Relaxed structures from a DFT study of P at the coincidence interface of Ir(111) with Ti-terminated TiN(111)

They can include metastable forms and reference structures, such as a clean host or a free molecule. Learned potentials proposed many of the starting structures, and made any amorphous part.

A periodic cell (Ir95N39PTi52), relaxed in r2SCAN with the first 42 atoms held:
187
Lattice="10.8748 0 0 -5.4374 9.4178 0 5.4374 -3.1393 22.7769" pbc="T T T"
N 8.325 -2.415 18.509
N 11.258 -1.698 18.538
N 14.237 -1.001 18.509
N 6.295 -0.256 18.518
N 9.211 0.513 18.538
N 12.149 1.181 18.538
N 10.056 3.412 18.509
N 2.066 4.091 18.518
N 7.945 5.579 18.518
N -0.002 6.277 18.484
N 4.222 1.892 18.575
N 7.121 2.71 18.575
N 4.963 4.812 18.575
Ti 12.946 -2.128 19.702
Ti 5.066 -1.48 19.694
Ti 7.995 -0.733 19.702
Ti 10.873 -0.001 19.678
Ti 2.955 0.66 19.691
Ti 5.984 1.402 19.691
Ti 8.822 2.229 19.691
Ti 11.678 2.857 19.702
Ti 3.658 3.531 19.691
Ti 6.664 4.481 19.691
Ti 9.62 5.127 19.694
Ti 1.621 5.767 19.694
Ti 4.53 6.526 19.691
Ir 9.544 -0.803 21.832
Ir 12.232 -0.751 21.832
Ir 10.843 1.551 21.832
Ir -0.002 6.277 21.841
Ir 4.015 -0.765 21.875
Ir 6.721 -0.771 21.879
Ir 8.104 1.493 21.891
Ir 2.676 1.65 21.891
Ir 9.526 3.86 21.875
Ir 1.407 3.979 21.879
Ir 8.178 6.206 21.879
Ir 2.766 6.319 21.875
Ir 5.526 6.272 21.891
Ir 5.365 1.597 22.014
Ir 6.806 3.848 22.014
Ir 4.136 3.97 22.014
Ir -0.007 1.576 1.382
Ir 2.72 1.586 1.367
Ir 5.477 1.585 1.365
Ir 8.178 1.571 1.368
Ir -1.389 3.938 1.41
Ir 1.336 3.914 1.401
Ir 4.082 3.919 1.368
Ir 6.797 3.957 1.367
Ir -2.707 6.337 1.405
Ir 0.015 6.293 1.444
Ir 2.755 6.258 1.407
Ir 5.46 6.306 1.373
Ir 1.416 8.627 1.4
Ir 4.113 8.636 1.383
Ir -4.06 8.674 1.393
Ir -1.32 8.684 1.404
Ir 1.385 0.824 3.592
Ir 4.11 0.827 3.596
Ir 6.826 0.811 3.597
Ir 9.538 0.807 3.592
Ir 0.007 3.163 3.607
Ir 2.743 3.166 3.596
Ir 5.463 3.165 3.595
Ir 8.166 3.161 3.603
Ir -1.344 5.521 3.617
Ir 1.388 5.508 3.616
Ir 4.115 5.506 3.601
Ir 6.823 5.52 3.597
Ir -2.686 7.895 3.602
Ir 0.037 7.883 3.611
Ir 2.76 7.863 3.6
Ir 5.476 7.874 3.593
Ir 2.757 0.038 5.814
Ir 5.492 0.041 5.816
Ir 8.214 0.042 5.81
Ir 10.921 0.042 5.811
Ir 1.394 2.378 5.81
Ir 4.113 2.382 5.824
Ir 6.836 2.398 5.818
Ir 9.553 2.399 5.823
Ir 0.032 4.743 5.819
Ir 2.753 4.728 5.818
Ir 5.463 4.743 5.827
Ir 8.177 4.758 5.822
Ir -1.331 7.115 5.797
Ir 1.412 7.098 5.802
Ir 4.132 7.105 5.793
Ir 6.827 7.111 5.813
Ir 9.587 -0.752 8.022
Ir 4.16 -0.715 8.02
Ir 6.888 -0.722 8.009
Ir 12.293 -0.723 8.048
Ir 2.769 1.613 8.039
Ir 5.504 1.62 8.033
Ir 8.2 1.635 8.038
Ir 10.901 1.621 8.043
Ir 4.125 3.931 8.044
Ir 6.825 3.975 8.033
Ir 9.524 3.998 8.037
Ir 0.041 6.343 8.008
Ir 2.805 6.297 8.019
Ir 5.489 6.308 8.038
Ir 8.194 6.359 8.011
Ir 1.376 3.951 8.088
P 1.451 5.597 9.81
Ir -1.31 5.621 10.237
Ir 0.157 7.903 10.217
Ir 4.187 0.826 10.32
Ir 6.92 0.832 10.32
Ir 9.581 0.807 10.345
Ir 2.729 3.134 10.327
Ir -0.055 3.182 10.323
Ir 8.182 3.279 10.326
Ir 4.115 5.483 10.299
Ir 6.857 5.606 10.316
Ir 2.847 7.873 10.26
Ir -2.606 7.967 10.315
Ir 1.377 0.852 10.357
Ir 5.484 3.177 10.361
Ir 5.523 7.902 10.357
Ti 1.668 5.793 12.217
Ti 4.877 -1.473 12.514
Ti 7.849 -0.701 12.492
Ti 10.854 -0.031 12.512
Ti 2.869 0.701 12.493
Ti 5.781 1.453 12.5
Ti 8.759 2.095 12.482
Ti 0.875 2.833 12.524
Ti 3.791 3.645 12.507
Ti 6.669 4.277 12.499
Ti 9.583 4.9 12.524
Ti 4.588 6.545 12.493
Ti 7.467 7.175 12.498
N 9.554 -1.202 13.634
N 0.43 4.561 13.59
N 3.303 5.316 13.617
N 9.154 6.673 13.632
N 1.193 7.457 13.588
N 12.517 -0.533 13.652
N 4.559 0.217 13.667
N 7.482 0.967 13.681
N 10.453 1.667 13.655
N 2.531 2.39 13.678
N 5.415 3.12 13.705
N 8.325 3.803 13.691
N 6.221 5.991 13.67
Ti 6.236 -0.248 14.849
Ti 2.076 4.103 14.821
Ti -0.011 6.239 14.791
Ti 2.877 6.983 14.806
Ti 11.251 -1.717 14.869
Ti 3.314 -1 14.862
Ti 9.176 0.47 14.863
Ti 12.124 1.175 14.878
Ti 4.166 1.908 14.863
Ti 7.086 2.64 14.86
Ti 10.019 3.338 14.866
Ti 4.999 4.811 14.87
Ti 7.913 5.525 14.856
N 12.939 -2.199 16.091
N 5.003 -1.475 16.072
N 7.923 -0.736 16.078
N 10.857 -0.015 16.094
N 2.922 0.697 16.102
N 5.843 1.433 16.113
N 8.774 2.166 16.104
N 11.712 2.886 16.083
N 3.746 3.608 16.104
N 6.665 4.334 16.113
N 9.61 5.055 16.075
N 1.654 5.784 16.061
N 4.56 6.508 16.088
Ti 6.678 -1.936 17.314
Ti 9.597 -1.209 17.313
Ti 12.538 -0.508 17.317
Ti 4.604 0.225 17.343
Ti 7.538 0.969 17.333
Ti 10.463 1.687 17.317
Ti 2.502 2.393 17.329
Ti 8.357 3.872 17.341
Ti 0.42 4.58 17.32
Ti 3.324 5.303 17.328
Ti 6.247 6.038 17.335
Ti 9.195 6.744 17.328
Ti 5.428 3.132 17.376

A periodic cell (Ir95N39PTi52), relaxed in r2SCAN with the first 42 atoms held:
187
Lattice="10.8748 0 0 -5.4374 9.4178 0 5.4374 -3.1393 22.7769" pbc="T T T"
N 8.325 -2.415 18.509
N 11.258 -1.698 18.538
N 14.237 -1.001 18.509
N 6.295 -0.256 18.518
N 9.211 0.513 18.538
N 12.149 1.181 18.538
N 10.056 3.412 18.509
N 2.066 4.091 18.518
N 7.945 5.579 18.518
N -0.002 6.277 18.484
N 4.222 1.892 18.575
N 7.121 2.71 18.575
N 4.963 4.812 18.575
Ti 12.946 -2.128 19.702
Ti 5.066 -1.48 19.694
Ti 7.995 -0.733 19.702
Ti 10.873 -0.001 19.678
Ti 2.955 0.66 19.691
Ti 5.984 1.402 19.691
Ti 8.822 2.229 19.691
Ti 11.678 2.857 19.702
Ti 3.658 3.531 19.691
Ti 6.664 4.481 19.691
Ti 9.62 5.127 19.694
Ti 1.621 5.767 19.694
Ti 4.53 6.526 19.691
Ir 9.544 -0.803 21.832
Ir 12.232 -0.751 21.832
Ir 10.843 1.551 21.832
Ir -0.002 6.277 21.841
Ir 4.015 -0.765 21.875
Ir 6.721 -0.771 21.879
Ir 8.104 1.493 21.891
Ir 2.676 1.65 21.891
Ir 9.526 3.86 21.875
Ir 1.407 3.979 21.879
Ir 8.178 6.206 21.879
Ir 2.766 6.319 21.875
Ir 5.526 6.272 21.891
Ir 5.365 1.597 22.014
Ir 6.806 3.848 22.014
Ir 4.136 3.97 22.014
Ir -0.019 1.565 1.381
Ir 2.702 1.575 1.375
Ir 5.461 1.574 1.367
Ir 8.166 1.561 1.368
Ir -1.4 3.928 1.407
Ir 1.323 3.902 1.401
Ir 4.068 3.908 1.367
Ir 6.784 3.948 1.366
Ir 2.742 6.248 1.408
Ir -2.722 6.328 1.401
Ir 0.002 6.284 1.444
Ir 5.446 6.296 1.369
Ir 1.402 8.618 1.399
Ir 4.101 8.625 1.383
Ir -4.076 8.661 1.385
Ir -1.336 8.673 1.407
Ir 1.364 0.791 3.598
Ir 4.092 0.805 3.607
Ir 6.806 0.796 3.594
Ir 9.515 0.79 3.591
Ir -0.012 3.144 3.605
Ir 2.721 3.146 3.593
Ir 8.144 3.146 3.597
Ir 5.441 3.151 3.594
Ir -1.365 5.505 3.615
Ir 1.369 5.496 3.612
Ir 4.092 5.491 3.602
Ir 6.8 5.503 3.598
Ir 2.738 7.848 3.603
Ir 5.447 7.849 3.595
Ir -2.711 7.869 3.602
Ir 0.013 7.864 3.614
Ir 2.73 0.006 5.818
Ir 5.452 0.027 5.8
Ir 8.185 0.022 5.811
Ir 10.879 0.01 5.803
Ir 1.362 2.342 5.801
Ir 4.081 2.363 5.816
Ir 6.804 2.384 5.818
Ir 9.519 2.374 5.813
Ir 0.005 4.716 5.812
Ir 2.723 4.701 5.82
Ir 5.43 4.726 5.831
Ir 8.148 4.737 5.821
Ir -1.35 7.08 5.814
Ir 1.379 7.079 5.813
Ir 4.079 7.072 5.823
Ir 6.787 7.085 5.827
Ir 4.124 -0.759 8.02
Ir 6.799 -0.701 7.957
Ir 12.245 -0.746 8.033
Ir 2.743 1.565 8.045
Ir 5.45 1.599 8.031
Ir 8.16 1.621 8.028
Ir 10.847 1.565 8.03
Ir 1.355 3.864 7.983
Ir 4.078 3.91 8.035
Ir 6.786 3.96 8.041
Ir 9.494 3.984 8.028
Ir 0.04 6.309 8.007
Ir 5.44 6.273 8.047
Ir 8.159 6.337 8.025
Ir 9.495 -0.797 8.086
Ir 2.712 6.265 8.069
P 3.075 7.658 10.107
Ir 1.278 5.279 10.177
Ir -1.308 5.724 10.235
Ir 4.246 0.698 10.319
Ir 1.319 0.799 10.328
Ir 6.875 0.919 10.285
Ir -0.1 3.097 10.292
Ir 2.713 3.056 10.314
Ir 8.164 3.279 10.311
Ir 6.809 5.572 10.316
Ir 0.649 7.766 10.337
Ir -2.698 7.959 10.277
Ir 9.508 0.752 10.36
Ir 5.446 3.152 10.367
Ir 3.997 5.465 10.358
Ir 5.518 7.87 10.398
Ti 4.882 -1.428 12.446
Ti 7.857 -0.666 12.399
Ti 10.866 -0.012 12.518
Ti 2.874 0.725 12.457
Ti 5.781 1.459 12.505
Ti 8.779 2.112 12.474
Ti 0.904 2.887 12.494
Ti 3.807 3.644 12.507
Ti 6.69 4.278 12.497
Ti 9.627 4.933 12.493
Ti 1.736 5.87 12.493
Ti 4.638 6.537 12.534
Ti 7.496 7.171 12.503
N 9.583 -1.191 13.626
N 12.535 -0.522 13.64
N 7.503 0.963 13.645
N 10.477 1.692 13.64
N 0.46 4.598 13.613
N -1.691 6.698 13.621
N 1.212 7.508 13.623
N 4.565 0.229 13.66
N 2.539 2.405 13.676
N 5.432 3.128 13.702
N 8.356 3.825 13.674
N 3.353 5.319 13.674
N 6.251 5.994 13.683
Ti 3.33 -0.981 14.846
Ti 6.263 -0.257 14.816
Ti 9.186 0.475 14.842
Ti 2.097 4.104 14.848
Ti -0.014 6.277 14.806
Ti 2.92 7.019 14.842
Ti 11.278 -1.703 14.873
Ti 12.14 1.19 14.862
Ti 4.18 1.914 14.861
Ti 7.106 2.641 14.852
Ti 10.044 3.361 14.851
Ti 5.009 4.812 14.873
Ti 7.932 5.528 14.852
N 12.954 -2.191 16.086
N 5.011 -1.459 16.071
N 7.934 -0.718 16.076
N 10.866 -0.004 16.088
N 2.929 0.703 16.097
N 5.855 1.439 16.107
N 8.787 2.173 16.093
N 11.72 2.89 16.085
N 3.761 3.609 16.113
N 6.684 4.333 16.111
N 9.622 5.064 16.074
N 1.665 5.797 16.072
N 4.579 6.518 16.098
Ti 6.683 -1.931 17.322
Ti 9.604 -1.2 17.317
Ti 12.545 -0.503 17.317
Ti 4.61 0.227 17.338
Ti 7.54 0.973 17.327
Ti 10.467 1.69 17.313
Ti 2.507 2.392 17.329
Ti 8.363 3.873 17.34
Ti 0.422 4.584 17.326
Ti 3.33 5.305 17.341
Ti 6.252 6.043 17.333
Ti 9.194 6.747 17.327
Ti 5.436 3.136 17.378

A periodic cell (Ir95N39PTi52), relaxed in r2SCAN with the first 42 atoms held:
187
Lattice="10.8748 0 0 -5.4374 9.4178 0 5.4374 -3.1393 22.7769" pbc="T T T"
N 8.325 -2.415 18.509
N 11.258 -1.698 18.538
N 14.237 -1.001 18.509
N 6.295 -0.256 18.518
N 9.211 0.513 18.538
N 12.149 1.181 18.538
N 10.056 3.412 18.509
N 2.066 4.091 18.518
N 7.945 5.579 18.518
N -0.002 6.277 18.484
N 4.222 1.892 18.575
N 7.121 2.71 18.575
N 4.963 4.812 18.575
Ti 12.946 -2.128 19.702
Ti 5.066 -1.48 19.694
Ti 7.995 -0.733 19.702
Ti 10.873 -0.001 19.678
Ti 2.955 0.66 19.691
Ti 5.984 1.402 19.691
Ti 8.822 2.229 19.691
Ti 11.678 2.857 19.702
Ti 3.658 3.531 19.691
Ti 6.664 4.481 19.691
Ti 9.62 5.127 19.694
Ti 1.621 5.767 19.694
Ti 4.53 6.526 19.691
Ir 9.544 -0.803 21.832
Ir 12.232 -0.751 21.832
Ir 10.843 1.551 21.832
Ir -0.002 6.277 21.841
Ir 4.015 -0.765 21.875
Ir 6.721 -0.771 21.879
Ir 8.104 1.493 21.891
Ir 2.676 1.65 21.891
Ir 9.526 3.86 21.875
Ir 1.407 3.979 21.879
Ir 8.178 6.206 21.879
Ir 2.766 6.319 21.875
Ir 5.526 6.272 21.891
Ir 5.365 1.597 22.014
Ir 6.806 3.848 22.014
Ir 4.136 3.97 22.014
Ir -0.041 1.558 1.378
Ir 2.685 1.568 1.368
Ir 5.443 1.57 1.368
Ir 8.146 1.554 1.365
Ir -1.422 3.918 1.411
Ir 1.304 3.895 1.403
Ir 4.049 3.9 1.369
Ir 6.765 3.943 1.368
Ir 2.724 6.24 1.408
Ir -2.74 6.323 1.4
Ir -0.017 6.277 1.444
Ir 5.427 6.288 1.37
Ir 1.383 8.612 1.4
Ir 4.079 8.62 1.381
Ir -4.097 8.656 1.381
Ir -1.358 8.668 1.405
Ir 1.328 0.789 3.589
Ir 4.057 0.798 3.599
Ir 6.774 0.785 3.592
Ir 9.483 0.779 3.594
Ir -0.048 3.129 3.603
Ir 2.688 3.133 3.601
Ir 5.405 3.137 3.596
Ir 8.107 3.14 3.6
Ir -1.398 5.498 3.616
Ir 1.336 5.478 3.612
Ir 4.06 5.48 3.602
Ir 6.764 5.497 3.595
Ir 2.706 7.835 3.6
Ir 5.415 7.848 3.592
Ir -2.748 7.867 3.597
Ir -0.018 7.856 3.606
Ir 2.686 0.003 5.813
Ir 5.422 0.01 5.813
Ir 8.133 0.005 5.814
Ir 10.836 0.002 5.821
Ir 1.307 2.338 5.808
Ir 4.041 2.337 5.828
Ir 6.756 2.352 5.825
Ir 9.461 2.355 5.814
Ir -0.048 4.689 5.803
Ir 2.679 4.68 5.82
Ir 5.388 4.7 5.826
Ir 8.097 4.714 5.812
Ir -1.402 7.063 5.785
Ir 1.335 7.052 5.801
Ir 4.04 7.059 5.817
Ir 6.74 7.078 5.811
Ir 4.082 -0.838 7.953
Ir 6.802 -0.799 7.995
Ir 9.492 -0.808 8.046
Ir 10.785 1.576 8.037
Ir 1.286 3.883 8.018
Ir 4.029 3.898 8.033
Ir 6.737 3.933 8.025
Ir 9.417 3.951 8.031
Ir -0.063 6.249 7.964
Ir 2.668 6.219 8.022
Ir 5.383 6.268 8.045
Ir 8.066 6.296 7.984
Ir 12.213 -0.767 8.053
Ir 2.67 1.549 8.057
Ir 5.375 1.536 8.108
Ir 8.084 1.577 8.053
P 4.103 1.104 10.125
Ir 0.096 7.788 10.146
Ir 1.218 5.444 10.204
Ir -1.485 5.718 10.222
Ir 6.771 0.723 10.343
Ir 12.008 0.867 10.339
Ir -0.166 3.172 10.302
Ir 8.07 3.235 10.32
Ir 3.953 5.436 10.316
Ir 6.691 5.559 10.313
Ir 2.733 7.772 10.297
Ir 2.926 -1.053 10.373
Ir 9.421 0.762 10.379
Ir 2.65 3.039 10.355
Ir 5.413 3.196 10.36
Ir 5.47 7.885 10.351
Ti 2.897 0.75 12.444
Ti 7.548 7.153 12.425
Ti 4.949 -1.466 12.501
Ti 7.959 -0.666 12.512
Ti 10.908 -0.014 12.514
Ti 5.849 1.491 12.499
Ti 8.827 2.137 12.494
Ti 0.912 2.889 12.495
Ti 3.833 3.659 12.523
Ti 6.724 4.289 12.514
Ti 9.678 4.937 12.485
Ti 1.808 5.867 12.499
Ti 4.671 6.547 12.474
N 9.623 -1.192 13.649
N 12.568 -0.512 13.622
N 4.603 0.245 13.597
N 10.505 1.693 13.65
N 0.495 4.599 13.624
N -1.663 6.708 13.619
N 1.252 7.514 13.616
N 7.528 1.002 13.68
N 2.56 2.416 13.675
N 5.46 3.147 13.711
N 8.394 3.842 13.675
N 3.394 5.325 13.684
N 6.287 6.016 13.67
Ti 3.346 -0.967 14.825
Ti 6.272 -0.233 14.836
Ti 7.968 5.553 14.835
Ti 0.019 6.275 14.815
Ti 11.305 -1.698 14.855
Ti 9.223 0.499 14.875
Ti 12.161 1.204 14.862
Ti 4.203 1.922 14.852
Ti 7.13 2.669 14.871
Ti 10.067 3.376 14.862
Ti 2.119 4.1 14.853
Ti 5.035 4.833 14.868
Ti 2.944 7.018 14.856
N 12.973 -2.181 16.079
N 5.023 -1.453 16.068
N 7.947 -0.712 16.085
N 10.889 -0.003 16.089
N 2.946 0.707 16.087
N 5.865 1.45 16.108
N 8.802 2.184 16.102
N 11.737 2.894 16.089
N 3.779 3.614 16.112
N 6.701 4.35 16.113
N 9.635 5.07 16.077
N 1.682 5.799 16.078
N 4.603 6.524 16.098
Ti 6.691 -1.926 17.327
Ti 9.614 -1.201 17.316
Ti 12.551 -0.501 17.313
Ti 4.615 0.229 17.337
Ti 7.546 0.974 17.329
Ti 10.475 1.695 17.317
Ti 2.516 2.392 17.331
Ti 8.37 3.878 17.343
Ti 0.43 4.589 17.327
Ti 3.338 5.307 17.342
Ti 6.262 6.042 17.333
Ti 9.203 6.752 17.323
Ti 5.438 3.136 17.377

A periodic cell (Ir95N39PTi52), relaxed in r2SCAN with the first 42 atoms held:
187
Lattice="10.8748 0 0 -5.4374 9.4178 0 5.4374 -3.1393 22.7769" pbc="T T T"
N 8.325 -2.415 18.509
N 11.258 -1.698 18.538
N 14.237 -1.001 18.509
N 6.295 -0.256 18.518
N 9.211 0.513 18.538
N 12.149 1.181 18.538
N 10.056 3.412 18.509
N 2.066 4.091 18.518
N 7.945 5.579 18.518
N -0.002 6.277 18.484
N 4.222 1.892 18.575
N 7.121 2.71 18.575
N 4.963 4.812 18.575
Ti 12.946 -2.128 19.702
Ti 5.066 -1.48 19.694
Ti 7.995 -0.733 19.702
Ti 10.873 -0.001 19.678
Ti 2.955 0.66 19.691
Ti 5.984 1.402 19.691
Ti 8.822 2.229 19.691
Ti 11.678 2.857 19.702
Ti 3.658 3.531 19.691
Ti 6.664 4.481 19.691
Ti 9.62 5.127 19.694
Ti 1.621 5.767 19.694
Ti 4.53 6.526 19.691
Ir 9.544 -0.803 21.832
Ir 12.232 -0.751 21.832
Ir 10.843 1.551 21.832
Ir -0.002 6.277 21.841
Ir 4.015 -0.765 21.875
Ir 6.721 -0.771 21.879
Ir 8.104 1.493 21.891
Ir 2.676 1.65 21.891
Ir 9.526 3.86 21.875
Ir 1.407 3.979 21.879
Ir 8.178 6.206 21.879
Ir 2.766 6.319 21.875
Ir 5.526 6.272 21.891
Ir 5.365 1.597 22.014
Ir 6.806 3.848 22.014
Ir 4.136 3.97 22.014
Ir -0.036 1.558 1.38
Ir 2.689 1.569 1.367
Ir 5.442 1.57 1.374
Ir 8.148 1.557 1.371
Ir -1.417 3.924 1.406
Ir 1.308 3.897 1.399
Ir 4.053 3.901 1.368
Ir 6.768 3.944 1.37
Ir 2.726 6.242 1.406
Ir -2.737 6.325 1.402
Ir -0.015 6.279 1.442
Ir 5.431 6.292 1.37
Ir 1.384 8.614 1.399
Ir 4.083 8.62 1.381
Ir -4.092 8.657 1.382
Ir -1.355 8.669 1.406
Ir 1.331 0.792 3.592
Ir 4.057 0.799 3.598
Ir 6.785 0.785 3.607
Ir 9.493 0.78 3.594
Ir -0.04 3.133 3.602
Ir 2.693 3.137 3.593
Ir 5.415 3.145 3.599
Ir 8.121 3.141 3.601
Ir -1.393 5.497 3.613
Ir 1.339 5.48 3.609
Ir 4.065 5.483 3.595
Ir 6.773 5.499 3.599
Ir 2.71 7.837 3.596
Ir 5.422 7.85 3.594
Ir -2.743 7.868 3.603
Ir -0.017 7.858 3.609
Ir 2.69 -0.001 5.824
Ir 5.42 0.011 5.806
Ir 8.138 0.007 5.802
Ir 10.851 -0.003 5.827
Ir 1.325 2.332 5.82
Ir 4.049 2.343 5.816
Ir 6.768 2.367 5.813
Ir 9.481 2.358 5.82
Ir -0.038 4.699 5.808
Ir 2.683 4.684 5.811
Ir 5.396 4.708 5.819
Ir 8.107 4.727 5.822
Ir -1.401 7.08 5.809
Ir 1.333 7.058 5.796
Ir 4.043 7.064 5.806
Ir 6.748 7.081 5.819
Ir 4.088 -0.756 8.018
Ir 6.802 -0.781 7.989
Ir 9.457 -0.793 8.021
Ir 2.689 1.557 8.045
Ir 5.421 1.587 8.028
Ir 8.101 1.587 8.032
Ir 1.299 3.883 8.012
Ir 4.035 3.893 8.024
Ir 6.733 3.944 8.035
Ir 9.429 3.95 8.027
Ir 2.676 6.237 8.007
Ir -0.05 6.28 7.974
Ir 5.358 6.253 8.016
Ir 8.082 6.314 8.01
Ir 12.144 -0.791 8.14
Ir 10.801 1.563 8.053
Ir 1.242 5.446 10.181
Ir -1.425 5.574 10.187
Ir 0.095 7.823 10.183
Ir 4.135 0.792 10.292
Ir 6.829 0.752 10.283
Ir 9.451 0.804 10.333
Ir -0.129 3.15 10.31
Ir 2.637 3.082 10.336
Ir 5.406 3.171 10.347
Ir 8.09 3.219 10.325
Ir 3.91 5.383 10.298
Ir 6.657 5.664 10.33
Ir 2.763 7.754 10.284
Ir 1.276 0.824 10.374
Ir -2.595 7.949 10.353
P 5.913 7.908 10.405
Ti 4.673 6.553 12.41
Ti 4.927 -1.413 12.508
Ti 7.938 -0.664 12.485
Ti 10.87 0.01 12.485
Ti 2.899 0.728 12.496
Ti 5.821 1.481 12.485
Ti 8.817 2.138 12.5
Ti 0.918 2.893 12.501
Ti 3.829 3.64 12.502
Ti 6.714 4.288 12.493
Ti 9.682 4.93 12.502
Ti 1.811 5.873 12.484
Ti 7.544 7.17 12.543
N 9.619 -1.195 13.613
N 12.55 -0.521 13.64
N 10.504 1.685 13.644
N 0.497 4.601 13.623
N -1.658 6.703 13.629
N 1.241 7.514 13.609
N 4.596 0.252 13.664
N 7.522 0.999 13.667
N 2.558 2.409 13.679
N 5.457 3.142 13.698
N 8.386 3.839 13.673
N 3.401 5.33 13.655
N 6.275 6.004 13.677
Ti 6.281 -0.233 14.839
Ti 2.12 4.103 14.849
Ti 5.029 4.836 14.848
Ti 0.024 6.272 14.812
Ti 2.948 7.018 14.837
Ti 11.285 -1.7 14.858
Ti 3.352 -0.975 14.868
Ti 9.211 0.496 14.863
Ti 12.155 1.19 14.864
Ti 4.204 1.924 14.86
Ti 7.124 2.664 14.862
Ti 10.07 3.367 14.862
Ti 7.966 5.529 14.853
N 12.963 -2.186 16.087
N 5.027 -1.454 16.075
N 7.951 -0.715 16.08
N 10.882 -0.006 16.087
N 2.941 0.71 16.099
N 5.868 1.451 16.11
N 8.801 2.18 16.097
N 11.738 2.894 16.087
N 3.778 3.618 16.11
N 6.694 4.345 16.111
N 9.636 5.067 16.077
N 1.687 5.799 16.072
N 4.595 6.519 16.091
Ti 6.691 -1.927 17.322
Ti 9.61 -1.201 17.313
Ti 12.548 -0.502 17.319
Ti 4.615 0.232 17.341
Ti 7.547 0.975 17.329
Ti 10.475 1.692 17.313
Ti 2.514 2.393 17.332
Ti 8.37 3.875 17.344
Ti 0.429 4.588 17.327
Ti 3.337 5.306 17.338
Ti 6.26 6.044 17.33
Ti 9.202 6.751 17.329
Ti 5.439 3.139 17.378
